Relaxed structures: Fm-3m HfC(100) on P63/mcm Zr5Al3C(10-10)

13 cells of HfC(100) on 3 of Zr5Al3C(10-10), with [01-2] along [1-213]; the film is strained by +4.0% and −3.6% in the plane and +0.2% along its normal. The learned potential PET-MAD placed the film on the substrate, for up to three pairs of terminations. DFT then relaxed up to 6 Å on each side of the interface, with the rest of the substrate held and the rest of the film rigid, and the same atoms of each slab alone.

The interface (36 Al, 77 C, 65 Hf and 60 Zr atoms), relaxed in r2SCAN+rVV10:
238
Lattice="5.6168 8.2969 0 -11.2337 8.2969 0 0 0 38.4" pbc="T T F"
Al 1.403 2.499 7.094
Al -7.023 5.797 7.1
Al -1.407 5.797 7.1
Al -4.214 10.796 7.094
Al 1.403 10.796 7.094
Al -7.023 14.094 7.1
Zr -11.227 8.296 7.597
Zr -8.427 8.298 7.592
Zr -5.61 8.296 7.597
Zr -2.811 8.298 7.592
Zr 0.007 8.296 7.597
Zr 2.806 8.298 7.592
Zr -1.401 3.215 8.416
Zr -4.207 5.079 8.416
Zr 1.41 5.079 8.416
Zr -7.018 11.512 8.416
Zr -1.401 11.512 8.416
Zr -4.207 13.376 8.416
Zr 1.406 2.278 9.966
C -2.807 4.147 9.996
C 0.001 4.146 9.998
Zr -7.017 6.014 9.966
Zr -1.4 6.014 9.966
Al -9.827 7.496 9.96
Al -4.21 7.496 9.96
Al 1.407 7.496 9.96
Al -7.022 9.095 9.956
Al -1.405 9.095 9.956
Al 4.211 9.095 9.956
Zr -4.21 10.575 9.966
Zr 1.406 10.575 9.966
C -8.424 12.444 9.996
C -5.616 12.443 9.998
C -2.807 12.443 9.996
C 0.001 12.443 9.998
Zr -7.017 14.31 9.966
Zr -1.403 3.213 11.59
Zr -4.21 5.08 11.591
Zr 1.407 5.08 11.591
Zr -7.02 11.51 11.59
Zr -1.403 11.51 11.59
Zr -4.21 13.377 11.591
Zr 0 0 12.359
Zr -8.425 8.297 12.359
Zr -5.617 8.297 12.359
Zr -2.808 8.297 12.359
Zr 0 8.297 12.359
Zr 2.808 8.297 12.359
Al 1.404 2.486 12.842
Al -7.021 5.811 12.842
Al -1.404 5.811 12.842
Al -4.213 10.783 12.842
Al 1.404 10.783 12.842
Al -7.021 14.107 12.842
Al -1.404 1.662 14.27
Al -4.213 6.635 14.27
Al 1.404 6.635 14.27
Al -7.021 9.959 14.27
Al -1.404 9.959 14.27
Al -4.213 14.932 14.27
Zr -5.617 4.148 14.754
Zr -2.808 4.148 14.754
Zr 0 4.148 14.754
Zr 2.808 4.148 14.754
Zr -5.617 12.445 14.754
Zr -2.808 12.445 14.754
Zr 4.218 7.326 15.485
Zr -7.028 7.373 15.474
Zr 1.411 9.22 15.474
Zr -9.836 9.268 15.485
Zr -1.431 7.371 15.58
Zr -4.186 9.222 15.58
C -0.001 0 17.048
Zr -1.354 1.875 17.133
Al -3.869 3.308 17.05
C -8.465 8.309 17.056
C -5.615 8.289 17.144
C -0.002 8.304 17.144
C 2.847 8.284 17.056
Al -1.749 13.286 17.051
Zr -4.264 14.719 17.133
Zr -4.226 6.423 17.176
Zr 1.386 6.443 17.214
Zr -7.003 10.15 17.214
Zr -1.392 10.17 17.176
Al 1.358 3.458 17.285
Al -1.435 4.933 17.256
C -2.809 8.296 17.309
Al -4.182 11.66 17.256
Al -6.975 13.136 17.285
Zr -7.131 7.306 18.549
Zr 1.512 9.288 18.549
Zr 4.241 7.359 18.561
Zr -9.859 9.234 18.561
Zr -1.329 7.446 18.777
Zr -4.289 9.146 18.778
Zr -0.001 12.444 18.832
Zr 2.809 4.15 19.744
Zr -3.037 3.963 19.788
Zr -0.074 4.659 19.768
Zr -5.544 11.931 19.768
Zr -2.582 12.631 19.788
Al -1.27 1.572 20.121
Al -4.35 15.021 20.121
Al -5.015 6.44 20.223
Al 1.739 7.072 20.183
Al -7.358 9.521 20.183
Al -0.607 10.151 20.223
C 1.506 3.238 21.988
C -0.632 5.683 22.027
C -4.99 10.909 22.029
C -7.127 13.354 21.988
C -1.103 1.259 22.146
C -3.246 3.813 22.095
Hf 4.307 7.315 22.122
C -2.811 8.296 22.081
Hf -9.929 9.277 22.122
C -2.375 12.779 22.095
C -4.518 15.333 22.146
Hf -2.974 6.067 22.226
C -5.357 6.415 22.201
Hf -7.739 6.729 22.172
C 1.917 7.617 22.165
Hf -0.44 7.949 22.186
Hf -5.181 8.644 22.186
C -7.538 8.975 22.165
Hf 2.118 9.863 22.171
C -0.265 10.177 22.201
Hf -2.648 10.525 22.225
Hf -0.002 12.445 22.155
Hf -0.901 3.471 22.308
Hf 1.714 5.397 22.342
Hf -7.336 11.195 22.342
Hf -4.721 13.122 22.308
C -3.015 6.063 24.44
C -7.768 6.707 24.417
C 4.322 7.328 24.395
C -0.443 7.965 24.436
C -5.179 8.627 24.436
C -9.944 9.264 24.395
C 2.146 9.885 24.416
C -2.607 10.529 24.439
C -0.002 12.445 24.431
Hf -1.087 1.257 24.465
Hf 1.505 3.177 24.52
C -0.872 3.5 24.476
Hf -3.264 3.822 24.474
C 1.725 5.418 24.501
Hf -0.664 5.743 24.511
Hf -5.392 6.382 24.462
Hf 1.934 7.657 24.482
Hf -2.811 8.296 24.491
Hf -7.555 8.935 24.482
Hf -0.23 10.211 24.462
Hf -4.958 10.85 24.51
C -7.347 11.175 24.501
Hf -2.357 12.771 24.474
C -4.749 13.092 24.476
Hf -7.127 13.415 24.52
Hf -4.535 15.336 24.465
C -1.082 1.276 26.781
C 1.51 3.191 26.781
Hf -0.867 3.509 26.782
C -3.242 3.829 26.781
Hf 1.725 5.424 26.782
C -0.65 5.744 26.781
Hf -3.027 6.062 26.782
C -5.403 6.382 26.781
Hf -7.78 6.7 26.782
Hf 4.318 7.338 26.782
C 1.942 7.659 26.781
Hf -0.435 7.977 26.782
C -2.81 8.297 26.781
Hf -5.188 8.615 26.782
C -7.563 8.935 26.781
Hf -9.94 9.253 26.782
Hf 2.158 9.891 26.782
C -0.218 10.212 26.781
Hf -2.595 10.53 26.782
C -4.971 10.85 26.781
Hf -7.348 11.168 26.782
Hf -0.003 12.444 26.782
C -2.378 12.764 26.781
Hf -4.755 13.082 26.782
C -7.131 13.403 26.781
C -4.539 15.317 26.781
Hf -1.08 1.275 29.061
Hf 1.513 3.19 29.061
C -0.869 3.509 29.114
Hf -3.24 3.828 29.061
C 1.723 5.424 29.114
Hf -0.648 5.743 29.061
C -3.029 6.062 29.114
Hf -5.4 6.381 29.061
C -7.782 6.7 29.114
C 4.316 7.339 29.114
Hf 1.945 7.657 29.061
C -0.437 7.977 29.114
Hf -2.808 8.295 29.061
C -5.19 8.615 29.114
Hf -7.561 8.934 29.061
C -9.942 9.253 29.114
C 2.155 9.891 29.114
Hf -0.216 10.21 29.061
C -2.597 10.53 29.114
Hf -4.968 10.848 29.061
C -7.35 11.168 29.114
C -0.005 12.444 29.114
Hf -2.376 12.763 29.061
C -4.758 13.083 29.114
Hf -7.129 13.401 29.061
Hf -4.536 15.316 29.061
Hf -0.867 3.509 31.318
Hf 1.725 5.424 31.318
Hf -3.028 6.062 31.318
Hf -7.78 6.7 31.318
Hf 4.317 7.339 31.318
Hf -0.435 7.977 31.318
Hf -5.188 8.615 31.318
Hf -9.941 9.253 31.318
Hf 2.157 9.892 31.318
Hf -2.595 10.53 31.318
Hf -7.348 11.168 31.318
Hf -0.003 12.444 31.318
Hf -4.756 13.083 31.318
C -1.082 1.275 31.394
C 1.51 3.189 31.394
C -3.242 3.828 31.394
C -0.65 5.742 31.394
C -5.403 6.381 31.394
C 1.942 7.657 31.394
C -2.81 8.295 31.394
C -7.563 8.934 31.394
C -0.218 10.21 31.394
C -4.971 10.848 31.394
C -2.378 12.763 31.394
C -7.131 13.401 31.394
C -4.539 15.316 31.394

The strained slab of Fm-3m HfC(100) alone (65 C and 65 Hf atoms), relaxed in r2SCAN+rVV10:
130
Lattice="5.6168 8.2969 0 -11.2337 8.2969 0 0 0 22.4" pbc="T T F"
C -1.087 1.272 6.575
C 1.506 3.187 6.575
Hf -0.87 3.506 6.649
C -3.247 3.825 6.575
Hf 1.722 5.421 6.649
C -0.654 5.74 6.575
Hf -3.03 6.059 6.649
C -5.407 6.378 6.575
Hf -7.783 6.697 6.649
Hf 4.315 7.335 6.649
C 1.938 7.654 6.575
Hf -0.438 7.974 6.649
C -2.815 8.293 6.575
Hf -5.191 8.612 6.649
C -7.567 8.931 6.575
Hf -9.943 9.25 6.649
Hf 2.154 9.888 6.649
C -0.222 10.207 6.575
Hf -2.598 10.527 6.649
C -4.975 10.846 6.575
Hf -7.351 11.165 6.649
Hf -0.006 12.441 6.649
C -2.383 12.76 6.575
Hf -4.759 13.079 6.649
C -7.135 13.398 6.575
C -4.543 15.313 6.575
Hf -1.086 1.272 8.902
Hf 1.506 3.187 8.902
C -0.87 3.506 8.871
Hf -3.246 3.825 8.902
C 1.722 5.421 8.871
Hf -0.654 5.74 8.902
C -3.03 6.059 8.871
Hf -5.407 6.378 8.902
C -7.783 6.697 8.871
C 4.315 7.335 8.871
Hf 1.938 7.655 8.902
C -0.438 7.974 8.871
Hf -2.814 8.293 8.902
C -5.191 8.612 8.871
Hf -7.567 8.931 8.902
C -9.944 9.25 8.871
C 2.154 9.888 8.871
Hf -0.222 10.207 8.902
C -2.598 10.527 8.871
Hf -4.975 10.846 8.902
C -7.351 11.165 8.871
C -0.006 12.441 8.871
Hf -2.382 12.76 8.902
C -4.759 13.079 8.871
Hf -7.135 13.399 8.902
Hf -4.543 15.313 8.902
C -1.085 1.273 11.2
C 1.507 3.188 11.2
Hf -0.87 3.506 11.201
C -3.246 3.826 11.2
Hf 1.722 5.42 11.201
C -0.653 5.741 11.2
Hf -3.031 6.059 11.201
C -5.406 6.379 11.2
Hf -7.783 6.697 11.201
Hf 4.315 7.335 11.201
C 1.939 7.655 11.2
Hf -0.438 7.973 11.201
C -2.814 8.294 11.2
Hf -5.191 8.611 11.201
C -7.567 8.932 11.2
Hf -9.944 9.25 11.201
Hf 2.154 9.888 11.201
C -0.221 10.208 11.2
Hf -2.599 10.526 11.201
C -4.974 10.847 11.2
Hf -7.351 11.164 11.201
Hf -0.006 12.441 11.201
C -2.382 12.761 11.2
Hf -4.759 13.079 11.201
C -7.134 13.399 11.2
C -4.542 15.314 11.2
Hf -1.083 1.272 13.48
Hf 1.509 3.186 13.48
C -0.872 3.506 13.533
Hf -3.243 3.825 13.48
C 1.72 5.421 13.533
Hf -0.651 5.739 13.48
C -3.033 6.059 13.533
Hf -5.404 6.378 13.48
C -7.785 6.697 13.533
C 4.312 7.335 13.533
Hf 1.941 7.654 13.48
C -0.44 7.973 13.533
Hf -2.811 8.292 13.48
C -5.193 8.612 13.533
Hf -7.564 8.93 13.48
C -9.946 9.25 13.533
C 2.152 9.888 13.533
Hf -0.219 10.207 13.48
C -2.601 10.526 13.533
Hf -4.972 10.845 13.48
C -7.353 11.165 13.533
C -0.008 12.441 13.533
Hf -2.379 12.76 13.48
C -4.761 13.079 13.533
Hf -7.132 13.398 13.48
Hf -4.54 15.313 13.48
Hf -0.871 3.506 15.737
Hf 1.722 5.421 15.737
Hf -3.031 6.059 15.737
Hf -7.784 6.697 15.737
Hf 4.314 7.335 15.737
Hf -0.439 7.973 15.737
Hf -5.191 8.612 15.737
Hf -9.944 9.25 15.737
Hf 2.154 9.888 15.737
Hf -2.599 10.526 15.737
Hf -7.352 11.165 15.737
Hf -0.007 12.441 15.737
Hf -4.759 13.079 15.737
C -1.085 1.272 15.813
C 1.507 3.186 15.813
C -3.246 3.825 15.813
C -0.653 5.739 15.813
C -5.406 6.377 15.813
C 1.939 7.654 15.813
C -2.814 8.292 15.813
C -7.566 8.93 15.813
C -0.221 10.207 15.813
C -4.974 10.845 15.813
C -2.382 12.76 15.813
C -7.134 13.398 15.813
C -4.542 15.312 15.813
